Relaxed structures from a DFT study of S substituting for Al at the coincidence interface of RuAl(110) with Ti(0001)

They can include metastable forms and reference structures, such as a clean host or a free molecule. Learned potentials proposed many of the starting structures, and made any amorphous part.

A periodic cell (Al59Ru60STi72), relaxed in r2SCAN with the first 38 atoms held:
192
Lattice="8.9482 4.2182 0 -2.9827 12.6547 0 -0.1492 -0.9537 22.2344" pbc="T T T"
Ti 2.856 1.254 19.24
Ti 2.778 13.701 19.25
Ti -0.05 1.439 19.283
Ti -1.22 3.969 19.327
Ti 4.975 8.47 19.323
Ti 6.72 10.925 19.283
Ti 3.974 11.203 19.319
Ti 5.659 13.474 19.33
Ti 6.041 5.853 19.366
Ti 3.259 6.085 19.406
Ti 0.498 6.358 19.377
Ti 2.273 8.807 19.404
Ti -0.477 9.043 19.405
Ti 7.348 3.346 19.546
Ti 4.458 3.516 19.536
Ti 1.592 3.727 19.467
Ti 1.17 11.446 19.471
Ti -1.696 11.624 19.53
Ru 5.856 7.551 21.419
Ru 5.816 11.782 21.43
Ru -0.094 3.385 21.458
Ru 2.894 3.369 21.535
Ru -0.136 7.584 21.454
Ru 2.866 7.565 21.456
Ru -0.166 11.747 21.544
Ru 2.815 11.728 21.479
Ru -0.139 -0.886 21.566
Ru 5.859 3.344 21.566
Al 1.38 1.241 21.705
Al 4.337 1.221 21.696
Al -1.605 5.46 21.748
Al 4.301 13.88 21.736
Al 4.407 5.44 21.793
Al 7.379 5.45 21.752
Al 1.424 5.458 21.792
Al -1.681 9.682 21.786
Al 1.304 9.677 21.804
Al 4.324 9.673 21.759
Ru 0.039 2.191 1.522
Ru 3.007 2.181 1.505
Al 1.526 4.296 1.512
Al 4.509 4.29 1.538
Al 7.48 4.291 1.549
Ru 0.026 6.403 1.54
Ru 6.013 6.408 1.548
Al -1.485 8.507 1.504
Al 1.51 8.511 1.51
Al 4.507 8.514 1.497
Al 7.494 8.516 1.494
Ru 5.989 10.62 1.533
Al -1.478 12.728 1.544
Al 1.508 12.724 1.522
Al 4.484 12.722 1.5
Ru 2.992 14.826 1.516
Ru 5.963 14.826 1.543
Ru 3.024 6.404 1.561
Ru 0.001 10.615 1.565
Ru 3.001 10.617 1.555
Ru 0.02 0.064 3.639
Al 1.522 2.177 3.647
Al 4.493 2.176 3.645
Ru 0.034 4.292 3.616
Ru 3.012 4.289 3.627
Ru 5.991 4.285 3.639
Ru 0.014 8.505 3.625
Ru 3.01 8.511 3.618
Ru 5.998 8.514 3.614
Ru 0.023 12.72 3.634
Ru 3.007 12.72 3.633
Ru 5.981 12.72 3.631
Al -1.463 6.399 3.667
Al 1.52 6.402 3.669
Al 4.512 6.401 3.67
Al 7.494 6.399 3.661
Al -1.479 10.611 3.676
Al 1.507 10.612 3.679
Al 4.5 10.615 3.675
Al 4.486 14.828 3.663
Al 1.531 4.294 5.724
Al 4.505 4.289 5.741
Al 7.479 4.286 5.749
Al 1.518 8.517 5.721
Al 4.507 8.518 5.715
Al 7.501 8.515 5.709
Al -1.483 12.719 5.733
Al 1.513 12.723 5.742
Ru 0.03 2.18 5.757
Ru 3.006 2.178 5.754
Ru 0.037 6.41 5.775
Ru 3.016 6.407 5.769
Ru 5.997 6.402 5.763
Al -1.48 8.507 5.759
Ru 0.017 10.612 5.787
Ru 3.001 10.635 5.781
Ru 6.004 10.631 5.778
Al 4.498 12.721 5.767
Ru 2.994 14.821 5.76
Ru 5.989 14.813 5.772
Al 1.522 2.18 7.843
Al 4.486 2.172 7.843
Ru 0.056 4.295 7.839
Ru 3.006 8.506 7.84
Ru 6.029 8.494 7.823
Al 4.513 10.545 7.833
Ru 0.003 12.711 7.844
Al 4.49 14.903 7.792
Ru 0.026 0.058 7.888
Ru 3.026 4.299 7.87
Ru 5.982 4.291 7.893
Al -1.436 6.407 7.876
Al 1.536 6.401 7.894
Al 4.508 6.402 7.874
Al 7.501 6.383 7.852
Ru 0.029 8.516 7.872
Al -1.495 10.588 7.896
Al 1.518 10.624 7.9
Ru 3.05 12.721 7.976
Ru 5.91 12.701 8.018
Al 4.548 8.48 9.806
Al 7.578 8.465 9.835
S 4.361 12.92 9.848
Al 1.566 4.29 9.877
Al 4.508 4.314 9.93
Al 7.469 4.269 9.93
Al -1.383 8.479 9.908
Al 1.58 8.537 9.883
Al -1.517 12.701 9.903
Al 1.354 12.732 9.874
Ru 0.05 2.175 10.062
Ru 2.987 2.195 10.054
Ru 6.039 6.427 10.085
Ru 6.073 10.498 10.145
Ru 3.072 10.68 10.14
Ru 5.916 14.722 10.127
Ru 2.969 14.788 10.054
Ru 0.081 6.379 10.206
Ru 3.053 6.447 10.152
Ru -0.006 10.616 10.189
Ti 5.367 11.966 11.867
Ti 4.388 2.039 12.081
Ti 1.498 2.2 12.088
Ti 7.568 6.568 12.1
Ti 4.705 6.75 12.162
Ti 6.354 9.152 12.197
Ti 3.627 9.407 12.195
Ti 2.578 12.141 12.237
Ti 4.25 14.488 12.199
Ti 0.207 4.741 12.274
Ti 1.905 7.016 12.317
Ti 0.937 9.77 12.302
Ti -1.82 10.042 12.26
Ti -0.167 12.368 12.315
Ti -0.056 -0.116 12.36
Ti 6 4.285 12.389
Ti 3.078 4.512 12.366
Ti -0.839 7.322 12.352
Ti 2.881 1.316 14.518
Ti 0.043 1.522 14.535
Ti 6.613 10.851 14.533
Ti 3.908 11.11 14.478
Ti 5.544 13.41 14.451
Ti 2.711 13.728 14.495
Ti 7.392 3.368 14.648
Ti 4.521 3.601 14.637
Ti 1.659 3.823 14.619
Ti -1.152 4.061 14.576
Ti 6.171 5.949 14.565
Ti 3.357 6.154 14.617
Ti 0.54 6.365 14.647
Ti 4.993 8.452 14.588
Ti 2.203 8.714 14.618
Ti -0.568 8.995 14.607
Ti 1.1 11.341 14.617
Ti -1.723 11.599 14.649
Ti 5.328 11.851 16.935
Ti 4.336 1.966 16.984
Ti 1.469 2.185 16.99
Ti 7.583 6.628 16.983
Ti 4.794 6.865 17.023
Ti -0.8 7.388 17.018
Ti 6.475 9.268 17.008
Ti 3.678 9.523 16.983
Ti 0.882 9.74 17.049
Ti -1.927 9.951 17.028
Ti 2.522 12.051 17.011
Ti 4.219 14.397 17.001
Ti -0.134 -0.178 17.101
Ti 5.977 4.257 17.114
Ti 3.145 4.498 17.118
Ti 0.34 4.762 17.083
Ti 2.007 7.138 17.061
Ti -0.289 12.258 17.061

A periodic cell (Al59Ru60STi72), relaxed in r2SCAN with the first 38 atoms held:
192
Lattice="8.9482 4.2182 0 -2.9827 12.6547 0 -0.1492 -0.9537 22.2344" pbc="T T T"
Ti 2.856 1.254 19.24
Ti 2.778 13.701 19.25
Ti -0.05 1.439 19.283
Ti -1.22 3.969 19.327
Ti 4.975 8.47 19.323
Ti 6.72 10.925 19.283
Ti 3.974 11.203 19.319
Ti 5.659 13.474 19.33
Ti 6.041 5.853 19.366
Ti 3.259 6.085 19.406
Ti 0.498 6.358 19.377
Ti 2.273 8.807 19.404
Ti -0.477 9.043 19.405
Ti 7.348 3.346 19.546
Ti 4.458 3.516 19.536
Ti 1.592 3.727 19.467
Ti 1.17 11.446 19.471
Ti -1.696 11.624 19.53
Ru 5.856 7.551 21.419
Ru 5.816 11.782 21.43
Ru -0.094 3.385 21.458
Ru 2.894 3.369 21.535
Ru -0.136 7.584 21.454
Ru 2.866 7.565 21.456
Ru -0.166 11.747 21.544
Ru 2.815 11.728 21.479
Ru -0.139 -0.886 21.566
Ru 5.859 3.344 21.566
Al 1.38 1.241 21.705
Al 4.337 1.221 21.696
Al -1.605 5.46 21.748
Al 4.301 13.88 21.736
Al 4.407 5.44 21.793
Al 7.379 5.45 21.752
Al 1.424 5.458 21.792
Al -1.681 9.682 21.786
Al 1.304 9.677 21.804
Al 4.324 9.673 21.759
Ru 0.034 2.196 1.521
Ru 3.002 2.187 1.505
Al 1.522 4.299 1.516
Al 4.503 4.292 1.539
Al 7.475 4.293 1.546
Ru 0.023 6.405 1.54
Ru 6.008 6.411 1.548
Al -1.486 8.509 1.501
Al 1.511 8.514 1.508
Al 4.502 8.517 1.498
Al 7.488 8.519 1.496
Ru 5.986 10.621 1.533
Al -1.483 12.732 1.539
Al 1.5 12.728 1.518
Al 4.479 12.725 1.496
Ru 2.987 14.83 1.515
Ru 5.96 14.83 1.541
Ru 3.021 6.407 1.561
Ru -0.003 10.617 1.563
Ru 2.998 10.619 1.552
Ru 0.014 0.074 3.633
Al 1.517 2.188 3.647
Al 4.487 2.185 3.647
Ru 0.023 4.298 3.621
Ru 3.006 4.299 3.632
Ru 5.984 4.295 3.637
Ru 0.015 8.509 3.621
Ru 3.003 8.513 3.626
Ru 5.987 8.517 3.619
Ru 0.01 12.727 3.626
Ru 2.994 12.725 3.621
Ru 5.975 12.723 3.617
Al -1.468 6.403 3.665
Al 1.508 6.406 3.668
Al 4.503 6.408 3.672
Al 7.49 6.406 3.656
Al -1.491 10.615 3.672
Al 1.498 10.617 3.672
Al 4.49 10.617 3.671
Al 4.478 14.836 3.659
Al 1.525 4.302 5.728
Al 4.494 4.301 5.744
Al 7.47 4.296 5.744
Al -1.48 8.506 5.724
Al 1.509 8.515 5.746
Al 7.482 8.517 5.73
Al -1.489 12.727 5.731
Al 1.491 12.726 5.715
Al 4.482 12.723 5.717
Ru 0.023 2.191 5.756
Ru 2.998 2.19 5.756
Ru 0.024 6.407 5.78
Ru 2.996 6.427 5.768
Ru 5.998 6.421 5.758
Al 4.492 8.519 5.751
Ru 0.002 10.612 5.776
Ru 2.982 10.608 5.771
Ru 5.992 10.606 5.769
Ru 2.992 14.844 5.76
Ru 5.971 14.833 5.77
Al 1.508 2.185 7.846
Ru 0.043 4.306 7.842
Al 4.499 6.34 7.785
Al 7.487 6.412 7.847
Al 4.475 10.691 7.808
Ru -0.011 12.723 7.846
Ru 2.961 12.742 7.828
Ru 5.975 12.728 7.845
Ru 0.001 0.067 7.873
Al 4.473 2.2 7.852
Ru 3.002 4.309 7.887
Ru 5.989 4.297 7.89
Al -1.474 6.393 7.888
Al 1.535 6.43 7.896
Ru 0.009 8.503 7.873
Ru 5.946 8.518 7.947
Al -1.494 10.616 7.894
Al 1.475 10.614 7.878
Al 4.478 14.837 7.87
Ru 3.064 8.54 7.991
S 4.59 8.359 9.783
Al 4.434 12.732 9.816
Al 1.424 12.757 9.84
Al 1.569 4.322 9.906
Al 4.505 4.331 9.933
Al 7.46 4.288 9.924
Al -1.555 8.456 9.873
Al 1.417 8.522 9.914
Al 7.637 8.497 9.87
Al -1.517 12.727 9.879
Ru 0.037 2.178 10.059
Ru 2.979 2.197 10.065
Ru 3.091 6.541 10.121
Ru 6.009 6.489 10.062
Ru 5.883 10.484 10.121
Ru 2.926 10.689 10.134
Ru 2.955 14.823 10.081
Ru 5.937 14.787 10.149
Ru 0.04 6.389 10.18
Ru -0.041 10.62 10.23
Ti 3.689 9.301 11.896
Ti 4.41 2.023 12.088
Ti 1.515 2.187 12.087
Ti 7.571 6.564 12.096
Ti 4.3 14.469 12.127
Ti 5.435 11.852 12.21
Ti 2.636 12.108 12.197
Ti -0.033 -0.121 12.346
Ti 0.248 4.704 12.334
Ti 4.749 6.72 12.254
Ti 1.921 6.958 12.273
Ti -0.783 7.341 12.307
Ti 6.466 9.198 12.258
Ti 0.981 9.763 12.345
Ti -1.817 10.011 12.265
Ti -0.144 12.348 12.272
Ti 6.009 4.289 12.378
Ti 3.113 4.484 12.38
Ti 2.897 1.297 14.516
Ti 0.061 1.524 14.527
Ti 5.004 8.498 14.523
Ti 3.88 11.02 14.468
Ti 5.557 13.449 14.524
Ti 2.764 13.7 14.5
Ti 7.398 3.356 14.633
Ti 4.551 3.593 14.649
Ti 1.701 3.807 14.642
Ti -1.139 4.011 14.605
Ti 6.204 5.932 14.568
Ti 3.36 6.133 14.632
Ti 0.556 6.372 14.636
Ti 2.272 8.706 14.569
Ti -0.56 8.965 14.597
Ti 6.716 10.842 14.588
Ti 1.096 11.374 14.639
Ti -1.686 11.585 14.631
Ti 4.34 1.951 16.968
Ti 1.477 2.178 16.994
Ti 7.598 6.609 17.001
Ti 4.81 6.876 17.016
Ti -0.784 7.387 17.024
Ti 6.475 9.247 17.021
Ti 3.686 9.51 16.965
Ti 0.9 9.734 17.044
Ti -1.908 9.943 17.029
Ti 5.324 11.843 16.962
Ti 2.536 12.051 17.006
Ti 4.214 14.4 17.007
Ti -0.126 -0.192 17.095
Ti 5.981 4.257 17.114
Ti 3.158 4.494 17.123
Ti 0.345 4.763 17.081
Ti 2.014 7.137 17.055
Ti -0.287 12.255 17.068

A periodic cell (Al59Ru60STi72), relaxed in r2SCAN with the first 38 atoms held:
192
Lattice="8.9482 4.2182 0 -2.9827 12.6547 0 -0.1492 -0.9537 22.2344" pbc="T T T"
Ti 2.856 1.254 19.24
Ti 2.778 13.701 19.25
Ti -0.05 1.439 19.283
Ti -1.22 3.969 19.327
Ti 4.975 8.47 19.323
Ti 6.72 10.925 19.283
Ti 3.974 11.203 19.319
Ti 5.659 13.474 19.33
Ti 6.041 5.853 19.366
Ti 3.259 6.085 19.406
Ti 0.498 6.358 19.377
Ti 2.273 8.807 19.404
Ti -0.477 9.043 19.405
Ti 7.348 3.346 19.546
Ti 4.458 3.516 19.536
Ti 1.592 3.727 19.467
Ti 1.17 11.446 19.471
Ti -1.696 11.624 19.53
Ru 5.856 7.551 21.419
Ru 5.816 11.782 21.43
Ru -0.094 3.385 21.458
Ru 2.894 3.369 21.535
Ru -0.136 7.584 21.454
Ru 2.866 7.565 21.456
Ru -0.166 11.747 21.544
Ru 2.815 11.728 21.479
Ru -0.139 -0.886 21.566
Ru 5.859 3.344 21.566
Al 1.38 1.241 21.705
Al 4.337 1.221 21.696
Al -1.605 5.46 21.748
Al 4.301 13.88 21.736
Al 4.407 5.44 21.793
Al 7.379 5.45 21.752
Al 1.424 5.458 21.792
Al -1.681 9.682 21.786
Al 1.304 9.677 21.804
Al 4.324 9.673 21.759
Ru 0.04 2.194 1.523
Ru 3.008 2.185 1.506
Al 1.528 4.299 1.516
Al 4.508 4.292 1.541
Ru 0.027 6.405 1.54
Ru 6.014 6.409 1.549
Al -1.484 8.51 1.503
Al 1.513 8.513 1.505
Al 4.508 8.516 1.496
Al 7.496 8.518 1.492
Ru 5.99 10.621 1.533
Al -1.475 12.731 1.546
Al 1.505 12.727 1.522
Al 4.48 12.725 1.5
Ru 2.991 14.829 1.517
Ru 5.963 14.831 1.543
Al 7.482 4.293 1.551
Ru 3.026 6.406 1.561
Ru 0.001 10.618 1.565
Ru 3.002 10.621 1.553
Ru 0.026 0.073 3.641
Al 1.523 2.183 3.648
Ru 0.034 4.296 3.618
Ru 3.013 4.292 3.635
Ru 5.991 4.288 3.641
Ru 0.022 8.512 3.617
Ru 3.011 8.514 3.616
Ru 6.002 8.516 3.611
Ru 0.025 12.725 3.642
Ru 3.002 12.726 3.635
Ru 5.978 12.725 3.622
Al 4.495 2.18 3.651
Al -1.461 6.405 3.666
Al 1.522 6.405 3.67
Al 4.512 6.404 3.672
Al 7.495 6.402 3.663
Al -1.484 10.617 3.674
Al 1.512 10.619 3.678
Al 4.502 10.618 3.668
Al 4.49 14.835 3.661
Al 1.531 4.297 5.731
Al 4.508 4.296 5.749
Al 7.473 4.293 5.745
Al -1.463 8.518 5.717
Al 1.519 8.521 5.719
Al 4.511 8.52 5.711
Al 7.501 8.519 5.716
Ru 0.033 2.185 5.761
Ru 3.002 2.175 5.759
Ru 0.037 6.412 5.775
Ru 3.016 6.408 5.772
Ru 5.998 6.408 5.765
Ru 0.013 10.634 5.778
Ru 3.017 10.633 5.775
Ru 6 10.631 5.773
Al -1.464 12.73 5.758
Al 1.51 12.726 5.766
Al 4.483 12.73 5.754
Ru 3.011 14.825 5.762
Ru 5.984 14.839 5.778
Al 1.524 2.177 7.847
Al 4.498 2.262 7.78
Ru 0.058 4.305 7.849
Ru 3.026 8.502 7.835
Ru 6.016 8.519 7.824
Al 1.516 10.55 7.821
Ru 6.001 12.739 7.848
Ru 0.013 0.065 7.866
Ru 3.021 4.307 7.884
Ru 6.009 4.295 7.906
Al -1.449 6.402 7.891
Al 1.533 6.41 7.896
Al 4.519 6.399 7.876
Al 7.499 6.408 7.852
Ru 0.021 8.508 7.857
Al -1.463 10.634 7.892
Al 4.514 10.63 7.874
Al 4.478 14.819 7.871
Ru 0.074 12.725 8.002
Ru 2.916 12.713 7.989
Al 4.57 8.511 9.819
Al 7.546 8.504 9.832
Al 4.556 12.704 9.841
Al 1.573 4.307 9.893
Al 4.515 4.295 9.938
Al -1.435 8.533 9.888
Al 1.533 8.499 9.859
Al -1.63 12.731 9.911
S 1.407 12.893 9.898
Al 7.464 4.276 9.95
Ru 3.011 2.146 10.051
Ru 0.044 2.219 10.056
Ru 6.037 6.438 10.085
Ru 3.059 6.457 10.144
Ru 3.01 10.594 10.129
Ru 2.931 14.75 10.063
Ru 5.956 14.792 10.127
Ru 0.053 6.398 10.194
Ru 6.027 10.594 10.178
Ru 0.087 10.718 10.164
Ti 2.601 12.164 11.986
Ti 1.5 2.195 12.081
Ti 7.557 6.573 12.092
Ti 4.296 14.491 12.108
Ti 4.378 2.051 12.19
Ti 4.696 6.755 12.158
Ti 6.339 9.161 12.21
Ti 3.596 9.409 12.196
Ti -0.167 12.389 12.203
Ti 0.208 4.724 12.291
Ti 1.901 6.996 12.302
Ti -0.849 7.265 12.34
Ti 0.9 9.723 12.284
Ti -1.827 10.055 12.263
Ti 5.396 11.882 12.272
Ti -0.051 -0.103 12.395
Ti 5.983 4.287 12.394
Ti 3.093 4.49 12.376
Ti 2.754 13.676 14.439
Ti 2.853 1.293 14.499
Ti 0.032 1.539 14.542
Ti 3.828 11.101 14.501
Ti 1.106 11.384 14.529
Ti 5.574 13.498 14.537
Ti 7.361 3.363 14.639
Ti 1.671 3.808 14.616
Ti -1.169 4.04 14.58
Ti 6.168 5.946 14.564
Ti 3.353 6.147 14.617
Ti 0.544 6.358 14.645
Ti 4.985 8.48 14.576
Ti 2.196 8.69 14.616
Ti -0.609 8.955 14.588
Ti 6.657 10.815 14.602
Ti -1.669 11.584 14.622
Ti 4.524 3.597 14.668
Ti 4.339 1.96 16.98
Ti 1.469 2.184 16.994
Ti 7.582 6.617 16.992
Ti 4.793 6.868 17.014
Ti -0.792 7.392 17.019
Ti 6.469 9.251 17.022
Ti 3.677 9.517 16.993
Ti 0.879 9.751 17.021
Ti -1.921 9.951 17.04
Ti 5.318 11.852 16.969
Ti 2.509 12.054 16.984
Ti 4.195 14.395 16.994
Ti -0.13 -0.192 17.091
Ti 5.976 4.263 17.12
Ti 3.141 4.497 17.121
Ti 0.332 4.759 17.078
Ti 2.004 7.134 17.067
Ti -0.29 12.253 17.055

A periodic cell (Al59Ru60STi72), relaxed in r2SCAN with the first 38 atoms held:
192
Lattice="8.9482 4.2182 0 -2.9827 12.6547 0 -0.1492 -0.9537 22.2344" pbc="T T T"
Ti 2.856 1.254 19.24
Ti 2.778 13.701 19.25
Ti -0.05 1.439 19.283
Ti -1.22 3.969 19.327
Ti 4.975 8.47 19.323
Ti 6.72 10.925 19.283
Ti 3.974 11.203 19.319
Ti 5.659 13.474 19.33
Ti 6.041 5.853 19.366
Ti 3.259 6.085 19.406
Ti 0.498 6.358 19.377
Ti 2.273 8.807 19.404
Ti -0.477 9.043 19.405
Ti 7.348 3.346 19.546
Ti 4.458 3.516 19.536
Ti 1.592 3.727 19.467
Ti 1.17 11.446 19.471
Ti -1.696 11.624 19.53
Ru 5.856 7.551 21.419
Ru 5.816 11.782 21.43
Ru -0.094 3.385 21.458
Ru 2.894 3.369 21.535
Ru -0.136 7.584 21.454
Ru 2.866 7.565 21.456
Ru -0.166 11.747 21.544
Ru 2.815 11.728 21.479
Ru -0.139 -0.886 21.566
Ru 5.859 3.344 21.566
Al 1.38 1.241 21.705
Al 4.337 1.221 21.696
Al -1.605 5.46 21.748
Al 4.301 13.88 21.736
Al 4.407 5.44 21.793
Al 7.379 5.45 21.752
Al 1.424 5.458 21.792
Al -1.681 9.682 21.786
Al 1.304 9.677 21.804
Al 4.324 9.673 21.759
Ru 0.033 2.193 1.522
Ru 3.001 2.184 1.505
Al 1.518 4.297 1.518
Al 4.501 4.29 1.541
Al 7.475 4.29 1.548
Ru 0.022 6.402 1.54
Ru 6.008 6.409 1.549
Al -1.488 8.508 1.498
Al 1.509 8.511 1.508
Al 4.504 8.514 1.499
Al 7.489 8.517 1.496
Ru 5.985 10.618 1.532
Al -1.484 12.729 1.541
Al 1.499 12.725 1.517
Al 4.478 12.724 1.496
Ru 2.985 14.829 1.516
Ru 5.958 14.829 1.542
Ru 3.021 6.404 1.56
Ru -0.004 10.614 1.563
Ru 2.996 10.617 1.552
Ru 0.012 0.072 3.637
Al 1.516 2.181 3.646
Al 4.485 2.18 3.648
Ru 0.019 4.293 3.628
Ru 3 4.29 3.633
Ru 5.983 4.291 3.638
Ru 0.008 8.502 3.616
Ru 3.004 8.508 3.619
Ru 5.989 8.512 3.623
Ru 0.01 12.721 3.629
Ru 2.989 12.721 3.619
Ru 5.972 12.72 3.616
Al -1.475 6.397 3.667
Al 1.513 6.399 3.668
Al 4.498 6.402 3.671
Al 7.485 6.403 3.663
Al -1.493 10.612 3.674
Al 1.498 10.61 3.674
Al 4.486 10.614 3.666
Al 4.477 14.832 3.66
Al 1.508 4.292 5.746
Al 4.499 4.293 5.739
Al 7.464 4.291 5.747
Al -1.484 8.501 5.72
Al 1.498 8.503 5.716
Al 4.498 8.509 5.742
Al -1.49 12.724 5.735
Al 1.491 12.721 5.721
Al 4.477 12.721 5.715
Ru 0.027 2.195 5.757
Ru 2.995 2.184 5.758
Ru 0.027 6.387 5.77
Ru 3.002 6.4 5.776
Ru 5.977 6.418 5.764
Al 7.48 8.513 5.752
Ru 0.002 10.607 5.779
Ru 2.986 10.607 5.775
Ru 5.967 10.604 5.769
Ru 2.992 14.836 5.761
Ru 5.969 14.833 5.771
Al 1.503 2.187 7.847
Al 4.477 2.175 7.849
Al 7.477 6.325 7.777
Al -1.48 6.468 7.801
Ru 2.98 8.496 7.847
Ru 2.971 12.716 7.831
Ru 5.955 12.733 7.838
Ru 0.003 0.06 7.883
Ru 3.014 4.299 7.861
Ru 5.967 4.293 7.902
Al 1.504 6.384 7.891
Al 4.507 6.417 7.875
Ru 0.014 8.507 7.862
Al -1.494 10.607 7.894
Al 1.488 10.613 7.9
Al 4.469 10.605 7.874
Ru -0.014 12.713 7.851
Al 4.466 14.839 7.873
Ru -0.026 4.295 7.975
Ru 6.061 8.524 7.97
S 7.558 8.365 9.839
Al 4.425 8.514 9.836
Al 1.446 12.726 9.837
Al 4.416 12.712 9.826
Al 1.672 4.282 9.905
Al 4.515 4.31 9.944
Al 7.458 4.303 9.938
Al -1.514 8.488 9.853
Al 1.458 8.457 9.894
Al -1.526 12.724 9.885
Ru 0.009 2.249 10.055
Ru 2.983 2.154 10.053
Ru -0.08 6.247 10.147
Ru 3.033 6.435 10.139
Ru 6.066 6.51 10.069
Ru 5.962 10.599 10.119
Ru 2.956 14.811 10.081
Ru 5.935 14.788 10.143
Ru -0.023 10.596 10.213
Ru 2.951 10.615 10.196
Ti 6.469 9.123 12.003
Ti 4.412 2.032 12.087
Ti 1.518 2.185 12.081
Ti 4.73 6.741 12.137
Ti 4.313 14.49 12.123
Ti 0.272 4.716 12.244
Ti 7.6 6.531 12.225
Ti 5.427 11.869 12.201
Ti 2.676 12.152 12.217
Ti -0.018 -0.109 12.337
Ti 1.957 7.025 12.316
Ti -0.743 7.348 12.285
Ti 3.702 9.444 12.266
Ti 0.981 9.79 12.327
Ti -1.807 10.023 12.254
Ti -0.134 12.36 12.271
Ti 6.002 4.292 12.389
Ti 3.121 4.501 12.405
Ti 2.909 1.314 14.509
Ti 0.089 1.51 14.54
Ti -1.122 4.07 14.545
Ti 5.076 8.475 14.531
Ti 6.685 10.804 14.514
Ti 5.579 13.459 14.521
Ti 2.763 13.73 14.508
Ti 7.419 3.386 14.631
Ti 1.682 3.808 14.618
Ti 6.171 5.937 14.582
Ti 3.394 6.175 14.621
Ti 0.584 6.355 14.622
Ti 2.239 8.706 14.618
Ti -0.564 8.971 14.589
Ti 3.896 11.111 14.566
Ti 1.121 11.369 14.617
Ti -1.679 11.586 14.626
Ti 4.555 3.592 14.666
Ti 4.345 1.959 16.985
Ti 1.486 2.188 16.996
Ti 7.595 6.628 16.997
Ti 4.807 6.877 17.016
Ti -0.786 7.383 17.001
Ti 6.483 9.262 16.991
Ti 3.693 9.503 16.998
Ti 0.9 9.744 17.042
Ti -1.905 9.958 17.038
Ti 5.352 11.85 16.968
Ti 2.529 12.059 17.014
Ti 4.215 14.395 16.989
Ti -0.123 -0.186 17.093
Ti 5.99 4.26 17.116
Ti 3.155 4.502 17.12
Ti 0.347 4.762 17.075
Ti 2.009 7.133 17.069
Ti -0.286 12.261 17.062
